Relaxed point defects in SnSiO4 (I41/amd)

Each is one defect in a periodic cell, named by the atoms that it adds and removes. Nearby atoms may have rearranged, and its site needn't be the most stable one. Unless it was free, the lattice is the bulk crystal's, which may come from another functional.

O in place of one Sn atom (O65Si16Sn15, charge -2), loosely relaxed in r2SCAN:
96
Lattice="6.4689 -6.4689 6.0648 6.4689 6.4689 6.0648 -6.4689 -6.4689 6.0648" pbc="T T T"
O -1.156 -1.524 2.704
O 1.281 -1.523 2.722
Si 0.064 -1.56 3.789
Sn 3.255 1.629 3.79
O 3.325 -2.858 4.198
O 3.375 -0.43 4.274
O 0.103 -2.78 4.873
O 0.102 -0.343 4.856
Sn -0.001 -4.839 5.304
Si 3.365 -1.681 5.299
O -2.051 -4.867 5.733
O 4.416 -4.881 5.701
O -4.474 -4.811 5.75
O 2.02 -4.833 5.741
O 2.039 1.588 5.71
O 4.435 1.641 5.718
O 2.185 -1.632 6.417
O 4.52 -1.895 6.578
Si 3.228 -4.867 6.823
Si -3.259 -4.845 6.83
O 5.959 -2.138 6.839
Sn 0.057 -1.628 6.819
Si 3.248 1.587 6.815
Sn 6.467 4.902 6.822
O 6.213 -3.568 7.074
O -0.012 -6.05 7.247
O 6.461 -5.908 7.226
O 0.016 -3.655 7.223
O 6.434 0.529 7.235
O 6.496 2.963 7.348
O -3.258 -6.052 7.937
O 3.257 -6.075 7.904
O -3.209 -3.657 7.926
O 3.213 -3.682 7.949
O 3.279 0.372 7.895
O 3.235 2.793 7.913
Sn -3.194 -8.088 8.305
Sn 3.251 -8.095 8.344
Si -0.009 -4.855 8.345
Si 6.414 -4.732 8.347
Si 6.477 1.673 8.335
Sn 3.213 -1.637 8.433
O -1.184 -8.082 8.663
O 1.233 -8.061 8.72
O 1.143 -1.647 8.735
O -1.28 -1.639 8.762
O 7.686 -1.712 8.919
O 5.062 -1.631 9.139
O 1.203 -4.854 9.417
O -1.225 -4.807 9.402
O 5.235 -4.765 9.445
O 7.664 -4.724 9.375
O 7.685 1.648 9.453
O 5.281 1.661 9.476
Si 0.014 -8.112 9.829
Sn 9.703 1.572 9.843
Sn 3.195 -4.858 9.868
Si -0.076 -1.698 9.854
Si 6.449 -1.604 9.886
Sn 3.25 1.628 9.856
O 3.288 -9.281 10.237
O 3.273 -6.878 10.255
O 3.064 -2.837 10.323
O 9.741 -2.846 10.306
O 3.078 -0.38 10.307
O 9.697 -0.422 10.294
O -0.037 -9.487 10.596
O -0.087 -6.861 10.779
O -0.013 -2.897 10.953
O 6.485 -2.807 11.044
O -0.019 -0.476 10.97
O 6.521 -0.387 10.997
Sn -0.012 -11.346 11.274
Si 3.301 -8.084 11.376
Sn 6.473 -4.817 11.402
Si 3.19 -1.603 11.369
Si 9.706 -1.633 11.368
Sn 0.002 -4.99 11.456
O 2.045 -4.866 11.784
O 4.45 -4.855 11.806
O 4.593 -8.066 12.356
O 4.425 -1.599 12.414
O 2.157 -8.12 12.476
O 2.017 -1.575 12.5
O 8.515 -1.639 12.472
O 10.911 -1.607 12.482
Si 3.233 -4.862 12.888
Sn 6.48 -1.614 12.887
O 6.519 -6.079 13.277
O 6.484 -3.671 13.352
O 3.23 -6.048 13.994
O 3.24 -3.641 13.965
Sn 3.098 -8.092 14.323
Si 6.486 -4.903 14.402
O 5.256 -5.025 15.453
O 7.709 -4.99 15.466

O in place of one Sn atom (O65Si16Sn15, charge -4), loosely relaxed in r2SCAN:
96
Lattice="6.4689 -6.4689 6.0648 6.4689 6.4689 6.0648 -6.4689 -6.4689 6.0648" pbc="T T T"
O -1.2 -1.565 2.69
O 1.219 -1.566 2.684
Si 0.01 -1.625 3.776
Sn 3.27 1.628 3.78
O 3.241 -0.41 4.148
O 3.233 -2.828 4.157
O 0.026 -2.862 4.824
O 0.022 -0.422 4.874
Sn 0.005 -4.906 5.276
Si 3.23 -1.615 5.264
O -2.061 -4.851 5.714
O 2.067 -4.845 5.695
O 2.025 1.603 5.74
O 4.42 1.607 5.698
O 4.501 -4.807 5.755
O -4.516 -4.658 5.792
O 1.971 -1.641 6.299
O 4.381 -1.58 6.359
Si 3.262 -4.875 6.793
Si -3.273 -4.831 6.802
Sn 0.023 -1.641 6.828
Si 3.24 1.589 6.814
Sn 6.502 4.86 6.765
O 6.519 -6.019 7.186
O 0.007 -3.685 7.189
O 6.438 0.5 7.211
O 0.017 -6.073 7.269
O 6.472 2.916 7.295
O 6.57 -3.578 7.484
O -3.279 -6.069 7.852
O 3.233 -6.094 7.86
O -3.206 -3.674 7.943
O 3.215 -3.696 7.904
O 3.187 0.407 7.927
O 3.277 2.804 7.89
Sn 3.454 -1.664 8.175
Sn -3.215 -8.092 8.278
Sn 3.234 -8.109 8.323
Si 0.012 -4.855 8.337
O 5.75 -2.651 8.339
Si 6.472 1.639 8.313
Si 6.488 -4.937 8.394
O 1.209 -8.16 8.689
O -1.203 -8.124 8.674
O 1.244 -1.653 8.708
O -1.209 -1.649 8.72
O 7.837 -1.434 9.051
O 5.247 -5.028 9.425
O -1.213 -4.799 9.387
O 1.234 -4.784 9.388
O 7.691 1.63 9.41
O 5.281 1.679 9.445
O 7.694 -4.939 9.478
O 4.881 -1.034 9.45
Si 6.397 -1.663 9.7
Si -0.003 -8.119 9.833
Sn 3.217 -4.842 9.845
Si 0.025 -1.668 9.807
Sn 3.256 1.593 9.826
Sn 9.7 1.605 9.824
O 3.267 -9.298 10.225
O 3.229 -6.883 10.236
O 3.205 -2.806 10.24
O 9.769 -2.835 10.28
O 9.87 -0.358 10.337
O 2.814 -0.243 10.51
O 0.022 -6.78 10.654
O -0.052 -9.385 10.781
O 0.012 -2.872 10.921
O 6.436 -2.85 10.919
O -0.004 -0.44 10.908
O 6.597 -0.445 11.022
Sn 0.012 -11.296 11.277
Si 3.231 -1.567 11.301
Si 9.745 -1.613 11.337
Si 3.258 -8.095 11.351
Sn 6.473 -4.858 11.374
Sn 0.003 -4.98 11.459
O 4.445 -4.861 11.771
O 2.049 -4.841 11.771
O 4.543 -8.103 12.365
O 8.549 -1.669 12.441
O 4.44 -1.581 12.398
O 2.13 -8.093 12.464
O 2.055 -1.726 12.476
O 10.942 -1.631 12.463
Sn 6.488 -1.615 12.798
Si 3.242 -4.862 12.867
O 6.474 -6.063 13.289
O 6.454 -3.659 13.277
O 3.286 -6.049 13.969
O 3.259 -3.658 13.954
Sn 3.13 -8.094 14.271
Si 6.47 -4.855 14.376
O 7.685 -4.85 15.448
O 5.256 -4.91 15.452

O in place of one Sn atom (O65Si16Sn15, charge -6), loosely relaxed in r2SCAN:
96
Lattice="6.4689 -6.4689 6.0648 6.4689 6.4689 6.0648 -6.4689 -6.4689 6.0648" pbc="T T T"
O 1.23 -1.56 2.699
O -1.219 -1.617 2.759
Si 0.029 -1.62 3.798
Sn 3.197 1.637 3.757
O 3.241 -2.811 4.14
O 3.239 -0.4 4.189
O 0.095 -2.862 4.838
O 0.118 -0.425 4.888
Sn 0.023 -4.908 5.271
Si 3.259 -1.628 5.285
O -4.329 -4.859 5.615
O 2.039 -4.81 5.701
O 4.441 -4.811 5.708
O 2.005 1.601 5.728
O 4.402 1.625 5.688
O -1.964 -4.915 5.752
O 2.039 -1.665 6.337
O 4.485 -1.673 6.308
Si -3.218 -4.854 6.78
Si 3.241 -4.886 6.785
Si 3.224 1.565 6.801
Sn 6.454 4.97 6.832
Sn 0.092 -1.624 6.864
O 6.826 -3.738 6.976
O -0.003 -3.661 7.216
O 6.433 0.578 7.183
O 0.051 -6.054 7.298
O 6.377 -6.002 7.285
O 6.49 2.991 7.3
O 3.187 -6.11 7.836
O -3.314 -6.048 7.89
O -3.192 -3.664 7.882
O 3.219 -3.702 7.898
O 3.234 0.351 7.87
O 3.236 2.772 7.893
Sn 3.801 -1.74 8.202
Sn -3.227 -8.079 8.289
Sn 3.228 -8.126 8.33
Si 0.005 -4.833 8.35
Si 6.351 -4.494 8.328
Si 6.459 1.704 8.303
O 1.209 -8.092 8.694
O -1.217 -8.019 8.664
O 1.12 -1.658 8.724
O 5.649 -2.97 8.793
O -1.324 -1.606 8.751
O 7.785 -1.546 9.006
O 5.11 -0.778 9.301
O -1.246 -4.81 9.375
O 1.232 -4.773 9.408
O 7.615 -4.728 9.442
O 7.683 1.627 9.4
O 5.271 1.789 9.436
O 5.223 -5.189 9.453
Si 6.377 -1.73 9.736
Si -0.009 -8.083 9.819
Sn 3.243 -4.861 9.839
Si -0.072 -1.65 9.822
Sn 3.241 1.538 9.799
Sn 9.714 1.603 9.85
O 3.253 -9.316 10.236
O 3.204 -6.902 10.233
O 3.283 -2.82 10.245
O 9.755 -2.843 10.284
O 2.913 -0.372 10.339
O 9.766 -0.368 10.369
O -0.083 -9.445 10.582
O 0.019 -6.782 10.703
O -0.056 -2.868 10.916
O -0.039 -0.433 10.945
O 6.433 -2.803 11.075
O 6.646 -0.455 11.06
Si 3.312 -8.104 11.349
Sn 6.449 -4.862 11.316
Si 3.18 -1.593 11.313
Sn 0.057 -11.268 11.405
Sn -0.017 -4.932 11.427
Si 9.712 -1.634 11.356
O 4.44 -4.886 11.813
O 2.046 -4.814 11.764
O 4.62 -8.096 12.312
O 4.393 -1.543 12.405
O 2.187 -8.062 12.464
O 2.006 -1.686 12.459
O 8.538 -1.717 12.468
O 10.907 -1.655 12.484
Sn 6.48 -1.604 12.838
Si 3.223 -4.858 12.879
O 6.467 -6.044 13.268
O 6.424 -3.635 13.363
O 3.244 -3.636 13.943
O 3.218 -6.04 13.985
Sn 3.098 -8.094 14.295
Si 6.449 -4.867 14.402
O 5.218 -4.992 15.438
O 7.681 -4.929 15.441

O in place of one Sn atom (O65Si16Sn15, charge +1, atomic moments summing to 2.6 μB), loosely relaxed in r2SCAN:
96
Lattice="6.4689 -6.4689 6.0648 6.4689 6.4689 6.0648 -6.4689 -6.4689 6.0648" pbc="T T T"
O -1.257 -1.698 2.704
O 1.168 -1.692 2.7
Si -0.048 -1.668 3.79
Sn 3.217 1.598 3.79
O 3.23 -2.845 4.206
O 3.194 -0.431 4.187
O -0.078 -2.877 4.876
O -0.072 -0.452 4.881
Sn -0.008 -4.888 5.34
Si 3.162 -1.638 5.28
O 2.013 -4.86 5.739
O 4.429 -4.856 5.729
O -2.062 -4.83 5.697
O 2.059 1.616 5.726
O 4.485 1.579 5.745
O -4.484 -4.846 5.762
O 1.946 -1.645 6.347
O 4.362 -1.58 6.4
Si 3.222 -4.867 6.823
Si -3.255 -4.822 6.823
Sn -0.046 -1.617 6.819
O 7.043 -1.05 6.83
Si 3.266 1.594 6.822
Sn 6.472 4.801 6.826
O 6.763 0.356 7.087
O 6.512 -3.729 7.243
O -0.046 -3.634 7.231
O 6.481 2.682 7.227
O 6.443 -6.143 7.299
O -0.025 -6.05 7.26
O 3.229 -6.076 7.906
O -3.233 -6.029 7.919
O 3.233 -3.66 7.916
O -3.27 -3.602 7.9
O 3.242 0.366 7.883
O 3.258 2.787 7.949
Sn -3.252 -8.076 8.316
Sn 3.201 -8.096 8.305
Si -0.024 -4.832 8.329
Sn 3.271 -1.644 8.32
Si 6.45 -4.927 8.365
Si 6.534 1.538 8.371
O -1.238 -8.089 8.729
O 1.181 -8.092 8.706
O -1.16 -1.605 8.745
O 1.239 -1.615 8.754
O 5.22 -1.602 8.89
O 7.766 -1.6 8.973
O 5.243 -4.857 9.439
O -1.226 -4.799 9.428
O 1.195 -4.789 9.41
O 5.279 1.483 9.379
O 7.658 -4.894 9.458
O 7.708 1.554 9.457
Si -0.027 -8.105 9.813
Sn 3.229 -4.822 9.852
Si 0.049 -1.572 9.855
Si 6.446 -1.647 9.897
Sn 3.232 1.613 9.855
Sn 9.735 1.61 9.858
O 3.103 -9.278 10.332
O 3.175 -6.849 10.253
O 3.211 -2.813 10.278
O 9.755 -2.845 10.281
O 3.202 -0.392 10.286
O 9.766 -0.425 10.299
O 0.024 -6.788 10.736
O 0.021 -9.334 10.82
O 6.468 -2.857 10.981
O 0.016 -2.781 10.965
O 0.005 -0.381 10.956
O 6.465 -0.439 11.004
Si 3.159 -8.023 11.34
Sn 0.019 -4.808 11.291
Sn -0.024 -11.288 11.389
Sn 6.48 -4.872 11.394
Si 3.228 -1.605 11.365
Si 9.724 -1.643 11.381
O 4.457 -4.865 11.799
O 2.06 -4.831 11.762
O 4.434 -1.608 12.449
O 4.304 -8.076 12.483
O 10.923 -1.667 12.478
O 2.026 -1.617 12.479
O 8.507 -1.644 12.451
O 1.981 -7.792 12.627
Si 3.253 -4.835 12.887
Sn 6.458 -1.63 12.888
O 6.471 -6.062 13.297
O 6.479 -3.654 13.325
O 3.26 -6.027 14.014
O 3.223 -3.63 13.975
Si 6.483 -4.86 14.41
Sn 3.283 -8.069 14.482
O 5.275 -4.875 15.498
O 7.696 -4.884 15.489

O in place of one Sn atom (O65Si16Sn15, charge -1, atomic moments summing to 0.9 μB), loosely relaxed in r2SCAN:
96
Lattice="6.4689 -6.4689 6.0648 6.4689 6.4689 6.0648 -6.4689 -6.4689 6.0648" pbc="T T T"
O -1.159 -1.532 2.703
O 1.269 -1.529 2.714
Si 0.057 -1.566 3.79
Sn 3.256 1.632 3.791
O 3.306 -2.862 4.194
O 3.364 -0.431 4.267
O 0.09 -2.782 4.878
O 0.094 -0.354 4.867
Sn -0.005 -4.837 5.306
Si 3.332 -1.682 5.283
O -2.055 -4.866 5.73
O 4.414 -4.876 5.7
O -4.478 -4.824 5.75
O 2.016 -4.841 5.74
O 2.037 1.587 5.708
O 4.436 1.633 5.725
O 2.174 -1.632 6.418
O 4.501 -1.9 6.559
Si 3.224 -4.868 6.823
Si -3.26 -4.849 6.83
O 5.93 -2.165 6.824
Sn 0.045 -1.628 6.823
Si 3.244 1.586 6.816
Sn 6.463 4.89 6.822
O 6.191 -3.591 7.087
O 6.46 -5.919 7.228
O 0.014 -3.655 7.225
O 6.449 0.511 7.234
O -0.012 -6.056 7.253
O 6.495 2.943 7.332
O -3.259 -6.056 7.937
O 3.25 -6.075 7.906
O -3.211 -3.657 7.922
O 3.217 -3.677 7.946
O 3.267 0.368 7.897
O 3.228 2.792 7.916
Sn -3.201 -8.087 8.309
Sn 3.254 -8.096 8.34
Si -0.008 -4.854 8.348
Si 6.478 1.661 8.335
Si 6.41 -4.762 8.363
Sn 3.198 -1.638 8.423
O -1.184 -8.115 8.683
O 1.233 -8.083 8.728
O 1.152 -1.645 8.746
O -1.265 -1.635 8.756
O 7.726 -1.714 8.941
O 5.139 -1.644 9.009
O -1.224 -4.81 9.407
O 1.204 -4.844 9.422
O 7.662 -4.729 9.379
O 5.23 -4.787 9.451
O 7.681 1.64 9.454
O 5.28 1.659 9.469
Si 0.016 -8.084 9.823
Sn 9.696 1.57 9.844
Sn 3.194 -4.864 9.867
Si -0.071 -1.694 9.856
Si 6.477 -1.607 9.887
Sn 3.257 1.634 9.855
O 3.283 -9.281 10.242
O 3.264 -6.88 10.257
O 3.143 -2.823 10.304
O 9.751 -2.848 10.305
O 3.149 -0.391 10.289
O 9.716 -0.42 10.289
O -0.028 -9.421 10.703
O -0.09 -6.835 10.769
O -0.011 -2.888 10.956
O 6.445 -2.808 11.026
O -0.021 -0.471 10.964
O 6.481 -0.391 10.984
Sn -0.015 -11.364 11.287
Si 3.285 -8.083 11.376
Sn 6.475 -4.824 11.402
Si 3.201 -1.601 11.377
Si 9.707 -1.632 11.363
Sn 0.004 -4.959 11.468
O 4.457 -4.857 11.809
O 2.052 -4.847 11.78
O 4.567 -8.066 12.379
O 4.425 -1.598 12.436
O 2.135 -8.114 12.476
O 2.012 -1.577 12.482
O 8.505 -1.636 12.458
O 10.906 -1.608 12.485
Si 3.239 -4.854 12.888
Sn 6.478 -1.614 12.888
O 6.517 -6.08 13.295
O 6.494 -3.667 13.338
O 3.245 -6.041 13.995
O 3.236 -3.636 13.966
Sn 3.133 -8.089 14.308
Si 6.491 -4.89 14.399
O 5.27 -4.949 15.471
O 7.7 -4.938 15.487

O in place of one Sn atom (O65Si16Sn15, charge -3, atomic moments summing to 0.9 μB), loosely relaxed in r2SCAN:
96
Lattice="6.4689 -6.4689 6.0648 6.4689 6.4689 6.0648 -6.4689 -6.4689 6.0648" pbc="T T T"
O -1.22 -1.585 2.704
O 1.221 -1.591 2.712
Si -0.002 -1.609 3.779
Sn 3.266 1.631 3.793
O 3.231 -2.822 4.189
O 3.241 -0.407 4.186
O -0.005 -2.832 4.841
O -0.006 -0.372 4.833
Sn 0.002 -4.841 5.317
Si 3.212 -1.613 5.303
O -4.472 -4.826 5.726
O -2.045 -4.836 5.738
O 2.054 -4.822 5.736
O 4.486 -4.838 5.738
O 2.018 1.622 5.729
O 4.418 1.626 5.713
O 1.928 -1.612 6.31
O 4.332 -1.61 6.426
Si -3.265 -4.854 6.81
Si 3.27 -4.852 6.812
Sn -0.003 -1.624 6.834
Si 3.227 1.619 6.817
Sn 6.469 4.814 6.764
O 6.481 -6.144 7.229
O 6.52 -3.854 7.215
O -0.004 -3.666 7.207
O 6.466 0.493 7.225
O 0.004 -6.055 7.303
O 6.465 2.902 7.324
O 6.398 -2.593 7.67
O -3.257 -6.071 7.883
O 3.244 -6.07 7.884
O -3.27 -3.669 7.925
O 3.283 -3.664 7.924
O 3.186 0.435 7.927
O 3.251 2.828 7.898
Sn 3.33 -1.608 8.233
Sn -3.228 -8.089 8.328
Sn 3.225 -8.089 8.33
Si 6.466 1.623 8.336
Si 6.477 -5.049 8.394
Si 0.002 -4.838 8.361
O -1.205 -8.127 8.709
O 1.201 -8.137 8.714
O 1.217 -1.652 8.726
O -1.225 -1.647 8.731
O 7.809 -1.409 9.05
O 5.083 -1.314 9.112
O 5.247 -4.889 9.41
O 7.693 -4.897 9.43
O -1.23 -4.77 9.394
O 1.235 -4.761 9.389
O 5.268 1.625 9.459
O 7.669 1.62 9.455
Si -0.002 -1.669 9.823
Sn 3.245 1.61 9.845
Sn 9.691 1.614 9.844
Si -0.003 -8.108 9.869
Sn 3.205 -4.836 9.856
Si 6.457 -1.556 9.859
O 3.246 -9.292 10.251
O 3.227 -6.878 10.251
O 3.205 -2.823 10.274
O 9.732 -2.826 10.276
O 9.831 -0.355 10.336
O 3.047 -0.346 10.354
O 0.004 -6.77 10.686
O -0.017 -9.386 10.797
O -0.002 -2.864 10.948
O 6.454 -2.831 10.91
O 0.001 -0.431 10.903
O 6.5 -0.401 11.072
Sn 0.006 -11.304 11.236
Si 3.218 -1.603 11.341
Si 9.715 -1.608 11.343
Si 3.252 -8.085 11.367
Sn 6.468 -4.829 11.378
Sn -0.003 -4.983 11.489
O 4.443 -4.854 11.784
O 2.045 -4.839 11.776
O 4.533 -8.078 12.381
O 4.432 -1.61 12.426
O 8.508 -1.632 12.437
O 2.127 -8.1 12.484
O 2.029 -1.657 12.472
O 10.911 -1.637 12.462
Si 3.236 -4.853 12.877
Sn 6.469 -1.595 12.894
O 6.467 -6.057 13.285
O 6.46 -3.65 13.276
O 3.266 -6.039 13.984
O 3.227 -3.645 13.963
Sn 3.134 -8.082 14.291
Si 6.464 -4.852 14.368
O 5.248 -4.893 15.443
O 7.681 -4.876 15.442

O in place of one Sn atom (O65Si16Sn15, charge -5, atomic moments summing to 0.9 μB), loosely relaxed in r2SCAN:
96
Lattice="6.4689 -6.4689 6.0648 6.4689 6.4689 6.0648 -6.4689 -6.4689 6.0648" pbc="T T T"
O -1.219 -1.602 2.737
O 1.22 -1.555 2.705
Si 0.014 -1.629 3.796
Sn 3.237 1.635 3.77
O 3.237 -2.811 4.167
O 3.251 -0.399 4.205
O 0.048 -2.876 4.834
O 0.079 -0.452 4.913
Sn 0.022 -4.926 5.259
Si 3.26 -1.621 5.308
O -4.368 -4.874 5.655
O -1.988 -4.899 5.732
O 2.056 -4.823 5.703
O 4.471 -4.784 5.739
O 2.007 1.647 5.731
O 4.409 1.649 5.696
O 1.996 -1.648 6.346
O 4.401 -1.643 6.416
Si -3.219 -4.855 6.794
Si 3.254 -4.856 6.801
Sn 0.03 -1.63 6.835
Si 3.222 1.631 6.801
Sn 6.459 4.943 6.824
O 6.989 -3.77 7.059
O 0.012 -3.659 7.214
O 6.452 0.558 7.177
O 0.043 -6.055 7.268
O 6.385 -5.998 7.269
O 6.477 2.974 7.307
O 3.208 -6.09 7.847
O -3.276 -6.053 7.896
O -3.176 -3.66 7.888
O 3.227 -3.688 7.929
O 3.161 0.437 7.891
O 3.255 2.829 7.894
Sn 3.394 -1.623 8.226
Sn -3.23 -8.078 8.315
Sn 3.225 -8.095 8.332
Si 0.016 -4.839 8.34
Si 6.462 1.677 8.301
Si 6.44 -4.66 8.36
O 5.852 -3.093 8.637
O -1.216 -8.055 8.66
O 1.204 -8.114 8.677
O 1.214 -1.653 8.729
O -1.234 -1.611 8.729
O 7.795 -1.481 9.015
O 5.008 -0.99 9.201
O -1.222 -4.797 9.383
O 1.238 -4.778 9.401
O 7.681 1.631 9.409
O 5.262 1.709 9.425
O 5.246 -5.187 9.481
O 7.674 -4.864 9.466
Si 6.367 -1.755 9.672
Si -0.01 -8.083 9.811
Sn 3.247 -4.86 9.847
Si -0.008 -1.641 9.827
Sn 3.241 1.572 9.823
Sn 9.706 1.617 9.842
O 3.245 -9.316 10.248
O 3.196 -6.898 10.229
O 3.263 -2.828 10.268
O 9.767 -2.819 10.255
O 2.915 -0.372 10.331
O 9.815 -0.358 10.338
O -0.079 -9.396 10.668
O 0.009 -6.772 10.675
O -0.014 -2.854 10.922
O -0.009 -0.417 10.934
O 6.387 -2.839 10.997
O 6.558 -0.47 11.009
Sn 6.455 -4.881 11.336
Si 3.189 -1.595 11.327
Si 9.72 -1.613 11.338
Sn 0.04 -11.252 11.366
Si 3.263 -8.098 11.352
Sn 0 -4.941 11.432
O 4.443 -4.883 11.814
O 2.05 -4.813 11.769
O 4.558 -8.095 12.344
O 8.525 -1.681 12.431
O 4.398 -1.554 12.413
O 2.141 -8.052 12.466
O 2.012 -1.662 12.475
O 10.912 -1.629 12.467
Sn 6.467 -1.609 12.793
Si 3.226 -4.855 12.882
O 6.482 -6.052 13.29
O 6.433 -3.642 13.32
O 3.249 -6.038 13.987
O 3.238 -3.635 13.957
Sn 3.108 -8.089 14.28
Si 6.455 -4.852 14.394
O 5.236 -4.941 15.456
O 7.675 -4.876 15.456

Si in place of one O atom (O63Si17Sn16, charge +2), loosely relaxed in r2SCAN:
96
Lattice="6.4689 -6.4689 6.0648 6.4689 6.4689 6.0648 -6.4689 -6.4689 6.0648" pbc="T T T"
O 1.21 -1.653 2.756
Si -0.028 -1.55 3.787
Sn 3.204 1.62 3.782
O 3.244 -0.438 4.211
O 3.326 -2.89 4.27
O -0.126 -2.791 4.827
O -0.029 -0.365 4.902
Sn -0.01 -4.815 5.288
Si 3.231 -1.642 5.311
O -4.455 -4.922 5.739
O 2.159 -4.866 5.682
O -2.046 -4.84 5.723
O 2.005 1.619 5.718
O 4.413 1.604 5.697
O 4.696 -5.28 6.05
O 1.998 -1.643 6.353
O 4.419 -1.639 6.436
Sn 6.799 4.681 6.651
Si -3.239 -4.857 6.831
Si 3.279 -4.852 6.825
Sn -0.018 -1.591 6.795
Si 3.216 1.598 6.799
Sn 6.457 -1.657 6.863
O 0.048 -6.025 7.203
O 6.508 -3.762 7.185
O 0.027 -3.633 7.183
O 6.441 2.744 7.192
O 6.449 0.347 7.274
Si 5.19 -6.622 7.38
O -3.242 -6.063 7.923
O 3.48 -6.134 7.914
O -3.247 -3.656 7.935
O 3.25 -3.678 7.901
O 3.204 0.408 7.906
O 3.262 2.811 7.892
Si 0.019 -4.823 8.306
Sn 3.237 -1.622 8.312
Si 6.425 1.571 8.323
Sn -3.235 -8.069 8.386
Si 6.338 -4.847 8.409
Sn 3.055 -8.212 8.452
O -1.252 -8.054 8.745
O 7.689 -1.661 8.744
O -1.216 -1.616 8.743
O 1.217 -1.636 8.683
O 1.107 -8.064 8.779
O 5.135 -7.796 8.808
O 5.277 -1.674 8.773
O 1.247 -4.877 9.375
O 7.629 -4.905 9.412
O -1.19 -4.817 9.407
O 5.228 1.632 9.414
O 7.617 1.672 9.436
O 5.216 -4.606 9.589
Sn 9.621 1.607 9.737
Si 0.028 -1.56 9.786
Sn 3.24 1.591 9.849
Si -0.095 -8.028 9.87
Si 6.501 -1.606 9.854
Sn 3.21 -4.812 9.969
O 3.227 -2.796 10.24
O 3.262 -0.406 10.245
O 3.199 -9.292 10.284
O 3.123 -6.867 10.288
O 9.712 -2.806 10.329
O 9.672 -0.386 10.263
O 0.129 -0.296 10.779
O 0.068 -2.792 10.878
O 6.524 -0.355 10.89
O -0.079 -9.233 10.964
O -0.047 -6.842 10.955
O 6.572 -2.777 10.976
Sn 0.072 -11.226 11.216
Sn -0.047 -4.851 11.332
Si 3.389 -1.605 11.321
Si 3.196 -8.07 11.389
Sn 6.448 -4.799 11.405
Si 9.635 -1.57 11.376
O 4.403 -4.856 11.845
O 1.981 -4.805 11.796
O 4.575 -1.577 12.39
O 1.991 -8.123 12.464
O 4.408 -8.058 12.469
O 2.276 -1.69 12.494
O 8.48 -1.591 12.531
O 10.819 -1.435 12.504
Si 3.182 -4.839 12.898
Sn 6.488 -1.59 12.875
O 6.439 -6.043 13.34
O 6.417 -3.621 13.305
O 3.161 -6.056 13.978
O 3.207 -3.638 14.002
Sn 3.236 -8.101 14.4
Si 6.427 -4.82 14.395
O 5.228 -4.808 15.536
O 7.674 -4.709 15.454

Si in place of one O atom (O63Si17Sn16, charge +4), loosely relaxed in r2SCAN:
96
Lattice="6.4689 -6.4689 6.0648 6.4689 6.4689 6.0648 -6.4689 -6.4689 6.0648" pbc="T T T"
O 1.174 -1.614 2.728
Si -0.039 -1.573 3.796
Sn 3.295 1.621 3.798
O 3.271 -2.871 4.216
O 3.246 -0.429 4.233
O -0.113 -2.834 4.797
O -0.012 -0.418 4.954
Sn 0.001 -4.846 5.275
Si 3.214 -1.649 5.306
O 2.172 -4.841 5.648
O -2.037 -4.867 5.72
O 4.456 1.618 5.709
O 2.062 1.676 5.748
O -4.462 -4.942 5.794
O 4.773 -5.227 6.274
O 1.994 -1.656 6.375
O 4.414 -1.686 6.412
Sn 6.746 4.877 6.697
Si 3.233 -4.84 6.831
Sn -0.018 -1.626 6.836
Sn 6.462 -1.515 6.795
Si 3.28 1.589 6.826
Si -3.219 -4.879 6.853
O 0.08 -5.987 7.209
O 0.036 -3.633 7.176
O 6.505 0.497 7.189
O 6.611 -3.583 7.319
O 6.439 2.904 7.27
Si 5.048 -6.486 7.594
O 3.283 -6.178 7.874
O -3.118 -6.095 7.918
O -3.252 -3.665 7.945
O 3.21 -3.694 7.941
O 3.193 0.392 7.907
O 3.342 2.767 7.946
Si 0.02 -4.786 8.323
Sn 3.218 -1.617 8.302
Si 6.448 1.662 8.317
Sn -3.267 -8.08 8.407
Sn 3.039 -8.282 8.455
O 1.214 -1.64 8.725
O 7.72 -1.519 8.743
O 5.264 -1.442 8.675
O -1.253 -8.055 8.751
O 1.095 -8.085 8.797
Si 6.572 -4.22 8.786
O -1.196 -1.612 8.758
O 5.097 -7.786 8.854
O 5.272 -5.249 8.866
O 7.758 -5.08 9.42
O -1.168 -4.773 9.427
O 1.219 -4.837 9.417
O 5.273 1.539 9.443
O 7.639 1.61 9.437
Si 6.464 -1.573 9.748
Sn 9.641 1.608 9.683
Si 0.027 -1.553 9.827
Si -0.105 -8.035 9.9
Sn 3.186 -4.846 9.905
Sn 3.268 1.563 9.88
O 6.328 -3.224 10.165
O 3.329 -2.831 10.201
O 3.189 -9.313 10.305
O 3.116 -6.88 10.271
O 9.721 -2.783 10.313
O 3.241 -0.434 10.264
O 9.729 -0.358 10.305
O -0.048 -6.821 10.95
O 0.106 -0.301 10.863
O -0.076 -9.231 11.004
O 0.059 -2.738 10.965
O 6.545 -0.578 11.002
Sn 0.089 -11.221 11.28
Si 3.388 -1.649 11.324
Si 3.208 -8.073 11.39
Sn 0.008 -4.793 11.367
Si 9.656 -1.568 11.398
Sn 6.557 -4.963 11.601
O 4.489 -4.874 11.668
O 2.06 -4.774 11.776
O 4.632 -1.759 12.318
O 2.009 -8.077 12.474
O 4.428 -8.076 12.466
O 2.254 -1.66 12.498
O 8.439 -1.74 12.495
O 10.827 -1.426 12.575
Si 3.29 -4.835 12.832
Sn 6.466 -1.516 13.011
O 6.442 -3.619 13.26
O 6.448 -6.037 13.412
O 3.294 -6.043 13.933
O 3.308 -3.641 13.948
Sn 3.261 -8.095 14.396
Si 6.447 -4.779 14.45
O 7.696 -4.687 15.491
O 5.254 -4.769 15.593
